Relaxed structures from a DFT study of SOCl2 adsorbed on bare Si(100), with buckled dimers (p(2×2))

They can include metastable forms and reference structures, such as a clean host or a free molecule. Learned potentials proposed many of the starting structures, and made any amorphous part.

A slab (Cl2H16OSSi56), relaxed in r2SCAN+rVV10 with the first 32 atoms held:
76
Lattice="10.8715 0 0 0 10.8715 0 0 0 30" pbc="T T F"
H 0.814 0.797 5.007
H 6.227 0.815 5
H 1.92 1.904 5.007
H 7.338 1.927 5
H 3.515 3.532 5.007
H 8.969 3.509 5
H 4.622 4.638 5.007
H 10.08 4.62 5
H 6.25 6.233 5.007
H 0.791 6.251 5
H 7.356 7.339 5.007
H 1.903 7.362 5
H 3.533 8.945 5
H 8.951 8.968 5.007
H 4.644 10.056 5
H 10.057 10.074 5.007
Si 0 0 5.929
Si 5.436 0 5.929
Si 2.718 2.718 5.929
Si 8.154 2.718 5.929
Si 0 5.436 5.929
Si 5.436 5.436 5.929
Si 2.718 8.154 5.929
Si 8.154 8.154 5.929
Si 4.077 1.359 7.287
Si 9.513 1.359 7.287
Si 1.359 4.077 7.287
Si 6.795 4.077 7.287
Si 4.077 6.795 7.287
Si 9.513 6.795 7.287
Si 1.359 9.513 7.287
Si 6.795 9.513 7.287
Si 8.105 0.055 8.622
Si 5.463 2.687 8.634
Si 8.19 5.408 8.617
Si 0.03 8.142 8.644
Si 5.4 8.196 8.628
Si 10.861 2.684 8.686
Si 2.703 5.472 8.652
Si 2.719 10.846 8.676
Si 6.747 6.755 9.845
Si 4.053 4.032 9.899
Si 9.439 9.501 9.853
Si 1.296 1.238 10.057
Si 6.811 1.391 10.099
Si 9.545 4.097 10.055
Si 1.411 6.861 10.103
Si 4.114 9.558 10.096
Si 8.12 8.096 11.126
Si 2.721 2.666 11.25
Si 5.496 5.341 11.187
Si 0.059 5.465 11.421
Si 10.689 10.647 11.431
Si 5.446 0.058 11.517
Si 8.138 2.819 11.468
Si 2.837 8.19 11.539
Si 9.471 6.884 12.596
Si 9.658 1.561 12.739
Si 1.449 4.031 12.702
Si 4.328 6.747 12.653
Si 6.93 9.461 12.662
Si 4.12 1.585 12.8
Si 6.825 4.276 12.779
Si 10.59 8.89 13.21
Si 3.541 4.733 13.475
Si 1.95 9.342 13.467
Si 8.875 10.44 13.53
Si 6.283 7.466 13.773
Si 2.191 0.8 13.9
Si 0.455 2.427 14.105
Si 5.156 3.235 14.154
Si 7.981 5.86 14.175
O 2.671 8.666 14.908
Cl 5.56 7.745 15.817
S 3.827 9.416 15.752
Cl 2.53 0.61 16.049

A slab (Cl2H16OSSi56), relaxed in r2SCAN+rVV10 with the first 32 atoms held:
76
Lattice="10.8715 0 0 0 10.8715 0 0 0 30" pbc="T T F"
H 0.814 0.797 5.007
H 6.227 0.815 5
H 1.92 1.904 5.007
H 7.338 1.927 5
H 3.515 3.532 5.007
H 8.969 3.509 5
H 4.622 4.638 5.007
H 10.08 4.62 5
H 6.25 6.233 5.007
H 0.791 6.251 5
H 7.356 7.339 5.007
H 1.903 7.362 5
H 3.533 8.945 5
H 8.951 8.968 5.007
H 4.644 10.056 5
H 10.057 10.074 5.007
Si 0 0 5.929
Si 5.436 0 5.929
Si 2.718 2.718 5.929
Si 8.154 2.718 5.929
Si 0 5.436 5.929
Si 5.436 5.436 5.929
Si 2.718 8.154 5.929
Si 8.154 8.154 5.929
Si 4.077 1.359 7.287
Si 9.513 1.359 7.287
Si 1.359 4.077 7.287
Si 6.795 4.077 7.287
Si 4.077 6.795 7.287
Si 9.513 6.795 7.287
Si 1.359 9.513 7.287
Si 6.795 9.513 7.287
Si 8.141 0 8.629
Si 5.504 2.664 8.622
Si 10.821 2.773 8.625
Si 0.063 8.109 8.649
Si 2.722 10.856 8.645
Si 2.735 5.441 8.655
Si 8.114 5.446 8.676
Si 5.383 8.198 8.655
Si 1.29 1.351 9.877
Si 4.104 3.993 9.892
Si 9.492 9.456 9.89
Si 6.631 6.754 9.989
Si 6.848 1.349 10.074
Si 9.511 4.127 10.071
Si 1.448 6.811 10.106
Si 4.079 9.557 10.11
Si 2.692 2.665 11.165
Si 8.099 8.104 11.211
Si 10.796 10.867 11.21
Si 5.314 5.318 11.399
Si 0.063 5.455 11.44
Si 5.441 0.069 11.486
Si 8.236 2.696 11.465
Si 2.735 8.242 11.566
Si 1.549 4.061 12.634
Si 4.06 1.556 12.734
Si 9.594 6.964 12.689
Si 1.184 9.617 12.694
Si 6.957 9.566 12.688
Si 9.794 1.507 12.792
Si 6.727 3.949 12.758
Si 3.647 5.022 13.249
Si 7.656 5.937 13.404
Si 3.858 7.304 13.491
Si 9.039 10.294 13.458
Si 2.084 0.698 13.666
Si 6.165 7.703 13.881
Si 0.582 2.484 14.193
Si 4.973 3.238 14.196
Si 10.485 8.614 14.188
O 3.166 8 14.951
S 3.858 9.201 15.767
Cl 2.382 10.837 15.798
Cl 6.347 7.806 15.99

A slab (Cl2H16OSSi56), relaxed in r2SCAN+rVV10 with the first 32 atoms held:
76
Lattice="10.8715 0 0 0 10.8715 0 0 0 30" pbc="T T F"
H 0.814 0.797 5.007
H 6.227 0.815 5
H 1.92 1.904 5.007
H 7.338 1.927 5
H 3.515 3.532 5.007
H 8.969 3.509 5
H 4.622 4.638 5.007
H 10.08 4.62 5
H 6.25 6.233 5.007
H 0.791 6.251 5
H 7.356 7.339 5.007
H 1.903 7.362 5
H 3.533 8.945 5
H 8.951 8.968 5.007
H 4.644 10.056 5
H 10.057 10.074 5.007
Si 0 0 5.929
Si 5.436 0 5.929
Si 2.718 2.718 5.929
Si 8.154 2.718 5.929
Si 0 5.436 5.929
Si 5.436 5.436 5.929
Si 2.718 8.154 5.929
Si 8.154 8.154 5.929
Si 4.077 1.359 7.287
Si 9.513 1.359 7.287
Si 1.359 4.077 7.287
Si 6.795 4.077 7.287
Si 4.077 6.795 7.287
Si 9.513 6.795 7.287
Si 1.359 9.513 7.287
Si 6.795 9.513 7.287
Si 5.474 2.683 8.636
Si 8.176 5.416 8.641
Si 2.674 5.459 8.637
Si 5.391 8.215 8.631
Si 10.868 2.747 8.651
Si 0.028 8.115 8.65
Si 2.727 10.868 8.651
Si 8.151 10.855 8.654
Si 4.059 4.061 9.869
Si 6.785 6.836 9.863
Si 1.377 1.381 9.963
Si 9.521 9.463 9.962
Si 6.813 1.331 10.07
Si 9.54 4.092 10.079
Si 1.343 6.78 10.11
Si 4.053 9.541 10.097
Si 5.359 5.515 11.103
Si 10.867 0.002 11.266
Si 2.771 2.736 11.297
Si 8.165 8.065 11.289
Si 8.199 2.688 11.427
Si 5.438 0.015 11.499
Si 2.678 8.184 11.488
Si -0.001 5.42 11.555
Si 6.701 4.191 12.419
Si 4.113 6.748 12.685
Si 6.831 9.406 12.719
Si 9.655 1.368 12.794
Si 1.428 3.953 12.783
Si 1.2 9.516 12.794
Si 4.122 1.48 12.855
Si 9.437 6.825 12.873
Si 2.011 0.711 13.545
Si 8.884 10.158 13.514
Si 5.094 3.412 13.893
Si 3.232 4.955 13.921
Si 7.511 5.782 13.912
Si 5.926 7.6 13.914
Si 0.462 2.298 14.195
Si 10.407 8.562 14.206
O 5.975 3.422 15.325
S 7.213 4.533 15.703
Cl 5.419 8.167 15.839
Cl 2.77 5.466 15.873

A slab (Cl2H16OSSi56), relaxed in r2SCAN+rVV10 with the first 32 atoms held:
76
Lattice="10.8715 0 0 0 10.8715 0 0 0 30" pbc="T T F"
H 0.814 0.797 5.007
H 6.227 0.815 5
H 1.92 1.904 5.007
H 7.338 1.927 5
H 3.515 3.532 5.007
H 8.969 3.509 5
H 4.622 4.638 5.007
H 10.08 4.62 5
H 6.25 6.233 5.007
H 0.791 6.251 5
H 7.356 7.339 5.007
H 1.903 7.362 5
H 3.533 8.945 5
H 8.951 8.968 5.007
H 4.644 10.056 5
H 10.057 10.074 5.007
Si 0 0 5.929
Si 5.436 0 5.929
Si 2.718 2.718 5.929
Si 8.154 2.718 5.929
Si 0 5.436 5.929
Si 5.436 5.436 5.929
Si 2.718 8.154 5.929
Si 8.154 8.154 5.929
Si 4.077 1.359 7.287
Si 9.513 1.359 7.287
Si 1.359 4.077 7.287
Si 6.795 4.077 7.287
Si 4.077 6.795 7.287
Si 9.513 6.795 7.287
Si 1.359 9.513 7.287
Si 6.795 9.513 7.287
Si 8.147 0.005 8.644
Si 5.476 2.687 8.636
Si 10.836 2.758 8.645
Si 2.704 5.455 8.639
Si 0.032 8.116 8.641
Si 5.401 8.181 8.649
Si 2.728 10.861 8.646
Si 8.167 5.421 8.651
Si 1.348 1.38 9.918
Si 4.101 4.078 9.9
Si 6.777 6.799 9.93
Si 9.522 9.485 9.925
Si 6.817 1.351 10.07
Si 9.507 4.095 10.099
Si 1.365 6.779 10.082
Si 4.056 9.52 10.086
Si 0 -0.001 11.247
Si 2.712 2.758 11.217
Si 5.428 5.429 11.256
Si 8.166 8.127 11.257
Si 5.436 0.014 11.457
Si 8.169 2.695 11.488
Si 0.013 5.438 11.506
Si 2.687 8.167 11.489
Si 4.023 1.454 12.704
Si 1.4 3.953 12.747
Si 6.732 4.109 12.732
Si 4.102 6.728 12.727
Si 6.842 9.469 12.733
Si 9.674 1.369 12.78
Si 9.514 6.914 12.766
Si 1.196 9.502 12.788
Si 1.961 0.709 13.499
Si 8.917 10.17 13.518
Si 7.665 5.955 13.842
Si 5.973 7.594 13.843
Si 4.905 3.25 13.948
Si 3.176 4.94 13.938
Si 0.446 2.322 14.203
Si 10.434 8.559 14.229
O 7.613 5.994 15.533
Cl 5.399 2.691 15.876
Cl 2.643 5.455 15.867
S 6.396 7.122 15.929

A slab (H16Si56), relaxed in r2SCAN+rVV10 with the first 32 atoms held:
72
Lattice="10.8715 0 0 0 10.8715 0 0 0 26" pbc="T T F"
H 0.814 0.797 5.007
H 6.227 0.815 5
H 1.92 1.904 5.007
H 7.338 1.927 5
H 3.515 3.532 5.007
H 8.969 3.509 5
H 4.622 4.638 5.007
H 10.08 4.62 5
H 6.25 6.233 5.007
H 0.791 6.251 5
H 7.356 7.339 5.007
H 1.903 7.362 5
H 3.533 8.945 5
H 8.951 8.968 5.007
H 4.644 10.056 5
H 10.057 10.074 5.007
Si 0 0 5.929
Si 5.436 0 5.929
Si 2.718 2.718 5.929
Si 8.154 2.718 5.929
Si 0 5.436 5.929
Si 5.436 5.436 5.929
Si 2.718 8.154 5.929
Si 8.154 8.154 5.929
Si 4.077 1.359 7.287
Si 9.513 1.359 7.287
Si 1.359 4.077 7.287
Si 6.795 4.077 7.287
Si 4.077 6.795 7.287
Si 9.513 6.795 7.287
Si 1.359 9.513 7.287
Si 6.795 9.513 7.287
Si 8.139 0.021 8.642
Si 5.475 2.682 8.642
Si 10.828 2.762 8.643
Si 8.176 5.415 8.645
Si 2.697 5.45 8.642
Si 0.035 8.115 8.643
Si 5.403 8.187 8.643
Si 2.727 10.863 8.648
Si 1.335 1.384 9.909
Si 4.082 4.06 9.901
Si 6.788 6.802 9.905
Si 9.527 9.507 9.901
Si 6.82 1.358 10.097
Si 9.502 4.088 10.112
Si 1.36 6.769 10.096
Si 4.066 9.523 10.087
Si 2.721 2.714 11.239
Si 5.478 5.386 11.219
Si 8.202 8.113 11.222
Si 0.004 10.868 11.235
Si 5.43 0.013 11.48
Si 8.15 2.725 11.529
Si 10.865 5.44 11.53
Si 2.705 8.16 11.479
Si 4.135 6.712 12.715
Si 6.874 9.454 12.719
Si 9.674 1.365 12.775
Si 4.087 1.502 12.766
Si 1.351 3.918 12.777
Si 6.705 4.149 12.786
Si 9.441 6.886 12.786
Si 1.216 9.507 12.76
Si 2.034 0.687 13.493
Si 3.446 4.628 13.49
Si 6.249 7.339 13.468
Si 8.96 10.145 13.49
Si 7.794 5.795 14.126
Si 0.462 2.255 14.221
Si 5.063 3.129 14.196
Si 10.462 8.53 14.193
